Relaxed structures: Nb3Se5

In Nb3Se5, one Se atom in 30 (site 4 of 10) was replaced by S or Cl. All runs used one cell of 48 atoms, in which the atoms and the lattice relaxed.

Nb3Se5 (P1), relaxed in r2SCAN:
48
Lattice="3.0505 -4.2003 -7.6662 -5.0509 2.9905 -7.6502 10.1654 7.2012 0.0117" pbc="T T T"
Se 6.151 4.521 -14.513
Se 2.073 1.865 -13.025
Se 9.18 5.361 -13.006
Nb -2.025 0.392 -12.209
Se 2.012 -1.124 -11.571
Se 6.088 6.074 -11.558
Se -0.972 2.665 -11.5
Se 5.117 2.669 -11.502
Nb 1.086 1.211 -10.717
Se 2.087 3.541 -10.015
Se 8.176 3.544 -10.016
Se -0.848 -0.215 -9.905
Se 5.241 -0.211 -9.906
Se 3.228 6.983 -9.892
Nb 3.081 -1.294 -9.317
Nb 1.069 5.901 -9.303
Nb 7.158 5.904 -9.304
Nb -1.963 2.066 -9.179
Nb 4.126 2.07 -9.181
Se -1.009 4.421 -8.483
Se 5.08 4.424 -8.484
Se 11.169 4.428 -8.486
Se 2.03 0.732 -8.283
Se 8.119 0.735 -8.284
Se 6.106 7.929 -8.27
Nb 1.021 3.005 -7.642
Nb 7.11 3.008 -7.643
Nb 13.198 3.012 -7.645
Se 4.07 -1.908 -6.902
Se -0.976 1.524 -6.86
Se 5.113 1.527 -6.861
Se 2.058 5.286 -6.887
Se 8.147 5.29 -6.889
Nb -2.003 3.793 -6.154
Nb 4.085 3.797 -6.156
Nb 10.174 3.8 -6.157
Se 1.035 -1.128 -5.374
Se 2.053 2.364 -5.353
Se 8.142 2.367 -5.355
Se 5.112 6.069 -5.361
Nb 1.013 4.596 -4.544
Nb 7.102 4.599 -4.546
Se 5.05 3.08 -3.906
Se 8.156 6.872 -3.837
Nb 4.124 5.414 -3.052
Nb 10.213 5.418 -3.054
Se 1.049 0.547 -2.363
Nb 7.164 6.273 -1.516

Nb3Se5 (P1), relaxed in PBEsol:
48
Lattice="3.0094 -4.1441 -7.5624 -4.9862 2.909 -7.5253 10.0299 7.0603 0.0367" pbc="T T T"
Se 6.062 4.342 -14.252
Se 2.051 1.824 -12.848
Se 9.047 5.169 -12.766
Nb -1.996 0.34 -12.015
Se 1.971 -1.183 -11.419
Se 5.993 5.875 -11.382
Se 5.055 2.615 -11.333
Nb 1.085 1.15 -10.552
Se 2.068 3.458 -9.876
Se 8.077 3.46 -9.876
Se -0.8 -0.271 -9.74
Se 5.208 -0.269 -9.74
Se 3.221 6.787 -9.703
Nb 3.034 -1.275 -9.19
Nb 1.046 5.781 -9.153
Nb 7.055 5.783 -9.153
Nb -1.938 1.985 -9.031
Nb 4.07 1.987 -9.031
Se -1.022 4.332 -8.361
Se 4.987 4.335 -8.361
Se 10.995 4.337 -8.361
Se 1.982 0.687 -8.108
Se 7.99 0.689 -8.108
Se 6.003 7.745 -8.071
Nb 0.997 2.933 -7.512
Nb 7.005 2.935 -7.512
Nb 13.014 2.937 -7.513
Se 4.018 -1.855 -6.797
Se 2.031 5.2 -6.76
Se 8.039 5.202 -6.76
Se -0.969 1.428 -6.727
Se 5.04 1.43 -6.727
Nb -1.989 3.699 -6.056
Nb 4.02 3.702 -6.056
Nb 10.028 3.704 -6.057
Se 1.028 -1.088 -5.323
Se 5.05 5.97 -5.286
Se 2.017 2.255 -5.24
Se 8.025 2.258 -5.24
Nb 1.003 4.487 -4.452
Nb 7.012 4.489 -4.453
Se 4.971 2.964 -3.857
Se 4.032 -0.296 -3.808
Se 8.054 6.762 -3.771
Nb 4.084 5.296 -2.989
Nb 10.092 5.299 -2.989
Se 1.046 0.546 -2.35
Nb 7.069 6.134 -1.468

Nb3Se5 (P1), relaxed in HISS+SOC:
48
Lattice="3.0171 -4.15 -7.5801 -4.9918 2.9653 -7.5686 10.0461 7.1218 0.0046" pbc="T T T"
Se 6.082 4.477 -14.357
Se 2.053 1.86 -12.886
Se 9.078 5.304 -12.867
Nb -1.999 0.395 -12.078
Se 1.989 -1.117 -11.451
Se -0.962 2.646 -11.377
Se 5.056 2.648 -11.379
Se 6.017 6.002 -11.444
Nb 1.079 1.201 -10.602
Se 2.06 3.513 -9.907
Se 8.079 3.516 -9.91
Se -0.829 -0.212 -9.796
Se 5.19 -0.209 -9.799
Se 3.199 6.908 -9.789
Nb 3.048 -1.249 -9.229
Nb 1.057 5.869 -9.22
Nb 7.075 5.871 -9.222
Nb -1.946 2.045 -9.08
Nb 4.072 2.047 -9.082
Se -0.997 4.384 -8.399
Se 5.021 4.387 -8.402
Se 11.039 4.389 -8.404
Se 1.998 0.728 -8.182
Se 8.016 0.73 -8.184
Se 6.026 7.847 -8.175
Nb 1.009 2.981 -7.553
Nb 7.027 2.983 -7.556
Nb 13.045 2.985 -7.558
Se 4.027 -1.874 -6.827
Se -0.963 1.507 -6.784
Se 5.055 1.51 -6.786
Se 2.036 5.243 -6.818
Se 8.054 5.246 -6.82
Nb -1.979 3.758 -6.092
Nb 4.039 3.76 -6.094
Nb 10.058 3.763 -6.097
Se 1.027 -1.108 -5.315
Se 2.034 2.334 -5.294
Se 8.052 2.336 -5.296
Se 5.055 6.012 -5.308
Nb 1.002 4.547 -4.5
Nb 7.02 4.55 -4.503
Se 4.99 3.035 -3.874
Se 8.057 6.801 -3.801
Nb 4.08 5.353 -3.024
Nb 10.098 5.355 -3.026
Se 1.034 0.546 -2.336
Nb 7.073 6.2 -1.504

S substituting for Se (site 4 of 10) in Nb3Se5 (P1), 1 in 30, relaxed in r2SCAN:
48
Lattice="3.0529 -4.2134 -7.6416 -5.0368 2.9766 -7.6058 10.1588 7.2094 0.0136" pbc="T T T"
Se 6.165 4.504 -14.44
Se 2.069 1.852 -12.985
Se 9.191 5.322 -12.929
Nb -1.99 0.37 -12.197
Se 2.031 -1.123 -11.493
Se 5.124 2.656 -11.453
Se 6.112 6.07 -11.512
Nb 1.091 1.208 -10.673
Se 2.095 3.535 -9.972
Se 8.18 3.537 -9.981
Se -0.835 -0.23 -9.872
Se 5.242 -0.222 -9.847
Se 3.242 6.973 -9.832
Nb 7.167 5.895 -9.26
Nb 3.115 -1.343 -9.199
Nb 1.077 5.89 -9.246
Nb -1.946 2.053 -9.146
Nb 4.129 2.061 -9.135
Se 5.082 4.417 -8.454
Se 11.161 4.421 -8.457
Se -1.011 4.413 -8.442
Se 2.042 0.714 -8.23
Se 8.127 0.729 -8.241
Se 6.122 7.927 -8.228
Nb 3.043 -4.197 -7.627
Nb 1.024 2.996 -7.604
Nb 7.112 3.003 -7.608
S 4.041 -2.043 -6.885
Se 8.145 5.29 -6.856
Se -0.979 1.53 -6.816
Se 5.119 1.521 -6.82
Se 2.059 5.28 -6.846
Nb -2.033 3.802 -6.12
Nb 4.088 3.792 -6.13
Nb 10.169 3.798 -6.14
Se 1.049 -1.137 -5.382
Se 2.054 2.363 -5.311
Se 8.144 2.363 -5.318
Se 5.112 6.065 -5.343
Nb 1.012 4.599 -4.515
Nb 7.102 4.6 -4.522
Se 4.085 -0.328 -3.871
Se 5.048 3.079 -3.888
Se 8.159 6.877 -3.828
Nb 10.213 5.426 -3.052
Nb 4.124 5.416 -3.031
Se 1.06 0.547 -2.365
Nb 7.166 6.279 -1.509

S substituting for Se (site 4 of 10) in Nb3Se5 (P1), 1 in 30, relaxed in HISS+SOC:
48
Lattice="3.0193 -4.162 -7.559 -4.9763 2.9501 -7.5269 10.0373 7.1277 0.0062" pbc="T T T"
Se 6.095 4.455 -14.29
Se 2.05 1.845 -12.847
Se 9.083 5.267 -12.802
Nb -1.962 0.373 -12.068
Se 2.01 -1.117 -11.375
Se 6.04 5.996 -11.402
Se 5.06 2.636 -11.335
Nb 1.086 1.197 -10.563
Se 2.068 3.506 -9.87
Se 8.08 3.507 -9.88
Se -0.812 -0.226 -9.766
Se 5.195 -0.221 -9.743
Se 3.215 6.897 -9.731
Nb 1.066 5.855 -9.167
Nb 7.083 5.861 -9.182
Nb 3.082 -1.297 -9.118
Nb -1.928 2.031 -9.051
Nb 4.075 2.035 -9.041
Se -0.998 4.377 -8.36
Se 5.023 4.378 -8.373
Se 11.031 4.382 -8.379
Se 2.007 0.708 -8.135
Se 8.022 0.721 -8.145
Se 6.039 7.841 -8.136
Nb 3.009 -4.144 -7.539
Nb 1.011 2.97 -7.52
Nb 7.029 2.975 -7.525
S 3.998 -2.008 -6.814
Se 2.038 5.233 -6.78
Se 8.052 5.241 -6.791
Se -0.968 1.511 -6.742
Se 5.06 1.5 -6.748
Nb -2.005 3.764 -6.057
Nb 4.042 3.752 -6.069
Nb 10.051 3.758 -6.081
Se 1.038 -1.117 -5.321
Se 2.03 2.333 -5.257
Se 8.049 2.334 -5.265
Se 5.053 6.006 -5.29
Nb 1 4.548 -4.471
Nb 7.019 4.549 -4.48
Se 4.989 3.032 -3.856
Se 4.033 -0.32 -3.829
Se 8.058 6.805 -3.794
Nb 4.08 5.351 -3.004
Nb 10.098 5.36 -3.025
Se 1.044 0.547 -2.342
Nb 7.074 6.204 -1.499

Cl substituting for Se (site 4 of 10) in Nb3Se5 (P1), 1 in 30, relaxed in r2SCAN:
48
Lattice="3.0448 -4.1859 -7.6462 -5.0521 3.0163 -7.6543 10.1546 7.2066 -0.0016" pbc="T T T"
Se 6.152 4.561 -14.513
Se 2.057 1.899 -13.018
Se 9.158 5.418 -13.011
Nb -2.027 0.434 -12.183
Se 1.974 -1.089 -11.582
Se 5.106 2.698 -11.491
Se 6.083 6.127 -11.539
Nb 1.058 1.245 -10.709
Se 2.081 3.566 -10.013
Se 8.174 3.567 -10.006
Se -0.873 -0.175 -9.886
Se 5.237 -0.194 -9.885
Se 3.229 7.019 -9.897
Nb 3.042 -1.255 -9.394
Nb 1.073 5.914 -9.301
Nb 7.143 5.87 -9.273
Nb -1.979 2.12 -9.183
Nb 4.113 2.091 -9.174
Se 5.058 4.446 -8.479
Se -1.023 4.466 -8.488
Se 11.169 4.465 -8.484
Se 2.018 0.746 -8.278
Se 8.118 0.757 -8.28
Se 6.098 7.963 -8.297
Nb 1.009 3.033 -7.645
Nb 7.099 3.029 -7.641
Nb 13.181 3.024 -7.635
Cl 4.06 -1.933 -6.879
Se -0.986 1.548 -6.869
Se 5.104 1.536 -6.859
Se 2.057 5.305 -6.89
Se 8.146 5.303 -6.88
Nb -2.005 3.812 -6.168
Nb 4.075 3.807 -6.156
Nb 10.184 3.819 -6.155
Se 1.047 -1.114 -5.361
Se 2.04 2.377 -5.361
Se 8.144 2.384 -5.354
Se 5.105 6.079 -5.362
Nb 1.005 4.612 -4.547
Nb 7.1 4.615 -4.543
Se 4.071 -0.308 -3.853
Se 5.047 3.096 -3.9
Se 8.148 6.896 -3.849
Nb 4.113 5.429 -3.056
Nb 10.195 5.449 -3.057
Se 1.035 0.577 -2.352
Nb 7.169 6.289 -1.527

Cl substituting for Se (site 4 of 10) in Nb3Se5 (P1), 1 in 30, relaxed in PBEsol:
48
Lattice="3.0054 -4.1317 -7.5441 -4.986 2.9234 -7.5223 10.026 7.0637 0.0267" pbc="T T T"
Se 6.069 4.369 -14.245
Se 2.04 1.849 -12.835
Se 9.039 5.201 -12.757
Nb -1.99 0.367 -11.995
Se 1.949 -1.154 -11.416
Se 5.997 5.909 -11.365
Se 5.049 2.637 -11.318
Nb 1.064 1.175 -10.539
Se 2.066 3.476 -9.868
Se 8.078 3.479 -9.862
Se -0.811 -0.252 -9.723
Se 5.21 -0.262 -9.717
Se 3.229 6.803 -9.697
Nb 3.008 -1.254 -9.236
Nb 1.05 5.792 -9.148
Nb 7.047 5.769 -9.128
Nb -1.951 2.015 -9.031
Nb 4.06 1.999 -9.023
Se -1.031 4.362 -8.361
Se 4.975 4.351 -8.358
Se 10.997 4.366 -8.361
Se 1.975 0.692 -8.097
Se 7.992 0.707 -8.096
Se 5.998 7.767 -8.081
Nb 0.989 2.951 -7.511
Nb 7.002 2.953 -7.506
Nb 13.006 2.952 -7.498
Cl 4.005 -1.911 -6.764
Se 2.033 5.213 -6.759
Se -0.978 1.447 -6.728
Se 5.038 1.44 -6.722
Se 8.043 5.216 -6.749
Nb -1.997 3.715 -6.061
Nb 4.015 3.71 -6.054
Nb 10.04 3.72 -6.053
Se 1.038 -1.075 -5.309
Se 5.047 5.977 -5.282
Se 2.009 2.264 -5.243
Se 8.032 2.272 -5.236
Nb 1 4.498 -4.453
Nb 7.015 4.502 -4.446
Se 4.97 2.975 -3.852
Se 4.026 -0.281 -3.812
Se 8.054 6.779 -3.776
Nb 4.078 5.305 -2.986
Nb 10.085 5.32 -2.988
Se 1.035 0.566 -2.341
Nb 7.075 6.142 -1.476
